Relaxed structures from a DFT study of the Si adatom on Si-terminated ThSi2-type LaSi2(112)

They can include metastable forms and reference structures, such as a clean host or a free molecule. Learned potentials proposed many of the starting structures, and made any amorphous part.

A slab (La32Si65), relaxed in r2SCAN with the first 48 atoms held:
97
Lattice="12.3783 -7.5146 0 12.3783 7.5146 0 0 0 24" pbc="T T F"
Si 9.284 -4.755 6.5
Si 15.473 -4.755 6.5
Si 7.736 -0.998 6.5
Si 13.926 -0.998 6.5
Si 20.115 -0.998 6.5
Si 9.284 2.759 6.5
Si 15.473 2.759 6.5
Si 13.926 6.516 6.5
La 6.189 -3.692 6.981
La 12.378 -3.692 6.981
La 18.567 -3.691 6.981
La 4.642 0.066 6.981
La 10.831 0.066 6.981
La 17.02 0.066 6.981
La 23.209 0.066 6.981
La 12.378 3.823 6.981
Si 13.926 -6.385 7.462
Si 9.284 -2.628 7.462
Si 15.473 -2.628 7.462
Si 7.736 1.13 7.462
Si 13.926 1.13 7.462
Si 20.115 1.13 7.462
Si 9.284 4.887 7.462
Si 15.473 4.887 7.462
Si 12.378 -6.03 9.32
Si 4.642 -2.272 9.32
Si 10.831 -2.272 9.32
Si 17.02 -2.272 9.32
Si 6.189 1.485 9.32
Si 12.378 1.485 9.32
Si 18.567 1.485 9.32
Si 10.831 5.242 9.32
La 9.284 -4.966 9.801
La 15.473 -4.966 9.801
La 7.736 -1.209 9.801
La 13.926 -1.209 9.801
La 20.115 -1.209 9.801
La 9.284 2.549 9.801
La 15.473 2.549 9.801
La 13.926 6.306 9.801
Si 12.378 -3.902 10.282
Si 4.642 -0.145 10.282
Si 10.831 -0.145 10.282
Si 17.02 -0.145 10.282
Si 23.209 -0.145 10.282
Si 6.189 3.613 10.282
Si 12.378 3.613 10.282
Si 18.567 3.613 10.282
Si 7.764 -3.55 12.177
Si 13.919 -3.537 12.155
Si 3.069 0.168 12.18
Si 9.262 0.192 12.176
Si 15.437 0.209 12.171
Si 21.642 0.199 12.167
Si 7.781 3.963 12.164
Si 13.951 3.955 12.173
La 12.356 -6.23 12.604
La 4.66 -2.469 12.619
La 10.828 -2.466 12.61
La 17.032 -2.451 12.581
La 6.221 1.262 12.563
La 12.372 1.283 12.609
La 18.552 1.285 12.616
La 10.852 5.043 12.602
Si 9.347 -5.171 13.115
Si 15.477 -5.181 13.064
Si 13.86 -1.418 13.144
Si 20.042 -1.419 13.144
Si 9.359 2.336 13.13
Si 15.551 2.346 13.13
Si 13.846 6.091 13.129
Si 7.654 -1.413 13.158
Si 4.764 2.783 14.693
Si 10.791 -4.789 15.057
Si 6.224 -1.02 15.138
Si 12.414 -1.047 15.082
Si 18.576 -1.039 15.112
Si 10.808 2.72 15.075
Si 16.979 2.733 15.102
Si 12.419 6.483 15.071
La 7.749 -3.686 15.368
La 13.956 -3.725 15.399
La 3.104 0.14 15.382
La 9.28 0.068 15.373
La 15.469 0.073 15.355
La 21.649 0.069 15.361
La 7.755 3.838 15.381
La 13.938 3.828 15.366
Si 12.384 -6.385 15.913
Si 16.966 -2.696 15.904
Si 4.575 -2.593 15.911
Si 10.81 -2.634 15.925
Si 12.417 1.126 15.918
Si 18.596 1.142 15.941
Si 6.249 1.221 15.936
Si 10.803 4.892 15.905
Si 4.528 2.612 17.065

A slab (La32Si65), relaxed in r2SCAN with the first 48 atoms held:
97
Lattice="12.3783 -7.5146 0 12.3783 7.5146 0 0 0 24" pbc="T T F"
Si 9.284 -4.755 6.5
Si 15.473 -4.755 6.5
Si 7.736 -0.998 6.5
Si 13.926 -0.998 6.5
Si 20.115 -0.998 6.5
Si 9.284 2.759 6.5
Si 15.473 2.759 6.5
Si 13.926 6.516 6.5
La 6.189 -3.692 6.981
La 12.378 -3.692 6.981
La 18.567 -3.691 6.981
La 4.642 0.066 6.981
La 10.831 0.066 6.981
La 17.02 0.066 6.981
La 23.209 0.066 6.981
La 12.378 3.823 6.981
Si 13.926 -6.385 7.462
Si 9.284 -2.628 7.462
Si 15.473 -2.628 7.462
Si 7.736 1.13 7.462
Si 13.926 1.13 7.462
Si 20.115 1.13 7.462
Si 9.284 4.887 7.462
Si 15.473 4.887 7.462
Si 12.378 -6.03 9.32
Si 4.642 -2.272 9.32
Si 10.831 -2.272 9.32
Si 17.02 -2.272 9.32
Si 6.189 1.485 9.32
Si 12.378 1.485 9.32
Si 18.567 1.485 9.32
Si 10.831 5.242 9.32
La 9.284 -4.966 9.801
La 15.473 -4.966 9.801
La 7.736 -1.209 9.801
La 13.926 -1.209 9.801
La 20.115 -1.209 9.801
La 9.284 2.549 9.801
La 15.473 2.549 9.801
La 13.926 6.306 9.801
Si 12.378 -3.902 10.282
Si 4.642 -0.145 10.282
Si 10.831 -0.145 10.282
Si 17.02 -0.145 10.282
Si 23.209 -0.145 10.282
Si 6.189 3.613 10.282
Si 12.378 3.613 10.282
Si 18.567 3.613 10.282
Si 7.767 -3.556 12.17
Si 13.955 -3.566 12.175
Si 3.064 0.196 12.175
Si 9.258 0.194 12.183
Si 15.441 0.194 12.169
Si 21.629 0.196 12.169
Si 7.767 3.955 12.172
Si 13.951 3.955 12.172
La 12.364 -6.238 12.598
La 4.651 -2.476 12.609
La 10.846 -2.478 12.603
La 17.032 -2.47 12.602
La 6.179 1.289 12.595
La 12.373 1.289 12.618
La 18.552 1.287 12.595
La 10.839 5.04 12.598
Si 9.357 -5.18 13.114
Si 15.545 -5.179 13.129
Si 7.656 -1.416 13.13
Si 13.848 -1.42 13.116
Si 20.037 -1.419 13.12
Si 9.36 2.339 13.121
Si 15.539 2.33 13.118
Si 13.875 6.076 13.165
Si 6.204 -1.019 15.048
Si 16.988 2.694 15.036
Si 12.364 6.478 15.031
Si 10.791 -4.809 15.066
Si 12.411 -1.055 15.072
Si 18.601 -1.036 15.083
Si 4.621 2.728 15.075
Si 10.786 2.709 15.08
La 7.766 -3.695 15.356
La 13.938 -3.697 15.365
La 3.089 0.08 15.444
La 9.269 0.061 15.371
La 15.449 0.058 15.364
La 21.642 0.059 15.36
La 7.755 3.829 15.363
La 13.936 3.798 15.456
Si 12.401 -6.392 15.899
Si 10.801 -2.643 15.903
Si 16.985 -2.617 15.902
Si 12.377 1.096 15.927
Si 18.608 1.141 15.883
Si 6.259 1.153 15.881
Si 10.787 4.883 15.904
Si 4.739 -2.702 16.083
Si 15.487 5.418 17.499

A slab (La32Si65), relaxed in r2SCAN with the first 48 atoms held:
97
Lattice="12.3783 -7.5146 0 12.3783 7.5146 0 0 0 24" pbc="T T F"
Si 9.284 -4.755 6.5
Si 15.473 -4.755 6.5
Si 7.736 -0.998 6.5
Si 13.926 -0.998 6.5
Si 20.115 -0.998 6.5
Si 9.284 2.759 6.5
Si 15.473 2.759 6.5
Si 13.926 6.516 6.5
La 6.189 -3.692 6.981
La 12.378 -3.692 6.981
La 18.567 -3.691 6.981
La 4.642 0.066 6.981
La 10.831 0.066 6.981
La 17.02 0.066 6.981
La 23.209 0.066 6.981
La 12.378 3.823 6.981
Si 13.926 -6.385 7.462
Si 9.284 -2.628 7.462
Si 15.473 -2.628 7.462
Si 7.736 1.13 7.462
Si 13.926 1.13 7.462
Si 20.115 1.13 7.462
Si 9.284 4.887 7.462
Si 15.473 4.887 7.462
Si 12.378 -6.03 9.32
Si 4.642 -2.272 9.32
Si 10.831 -2.272 9.32
Si 17.02 -2.272 9.32
Si 6.189 1.485 9.32
Si 12.378 1.485 9.32
Si 18.567 1.485 9.32
Si 10.831 5.242 9.32
La 9.284 -4.966 9.801
La 15.473 -4.966 9.801
La 7.736 -1.209 9.801
La 13.926 -1.209 9.801
La 20.115 -1.209 9.801
La 9.284 2.549 9.801
La 15.473 2.549 9.801
La 13.926 6.306 9.801
Si 12.378 -3.902 10.282
Si 4.642 -0.145 10.282
Si 10.831 -0.145 10.282
Si 17.02 -0.145 10.282
Si 23.209 -0.145 10.282
Si 6.189 3.613 10.282
Si 12.378 3.613 10.282
Si 18.567 3.613 10.282
Si 7.781 -3.551 12.164
Si 13.951 -3.56 12.173
Si 3.059 0.209 12.171
Si 9.263 0.199 12.167
Si 15.447 0.169 12.18
Si 21.64 0.192 12.176
Si 7.764 3.965 12.178
Si 13.919 3.978 12.155
La 12.371 -6.232 12.609
La 4.653 -2.451 12.581
La 10.852 -2.472 12.602
La 17.038 -2.469 12.619
La 6.173 1.285 12.616
La 12.356 1.284 12.604
La 18.599 1.262 12.563
La 10.828 5.049 12.61
Si 9.358 -5.179 13.13
Si 15.55 -5.169 13.13
Si 7.663 -1.419 13.144
Si 13.846 -1.424 13.129
Si 9.347 2.343 13.114
Si 15.476 2.333 13.064
Si 13.859 6.097 13.144
Si 20.032 -1.413 13.158
Si 17.141 2.782 14.693
Si 10.807 -4.794 15.075
Si 6.197 -1.039 15.112
Si 12.419 -1.032 15.071
Si 18.601 -1.019 15.138
Si 4.6 2.733 15.102
Si 10.791 2.726 15.056
Si 12.414 6.468 15.082
La 7.754 -3.677 15.381
La 13.937 -3.687 15.366
La 3.09 0.074 15.355
La 9.27 0.069 15.361
La 15.481 0.14 15.382
La 21.658 0.068 15.373
La 7.748 3.829 15.368
La 13.956 3.79 15.399
Si 12.417 -6.389 15.917
Si 4.588 -2.696 15.905
Si 10.802 -2.623 15.905
Si 16.953 -2.593 15.911
Si 6.217 1.143 15.941
Si 12.383 1.13 15.913
Si 18.626 1.221 15.937
Si 10.809 4.881 15.926
Si 16.903 2.612 17.065
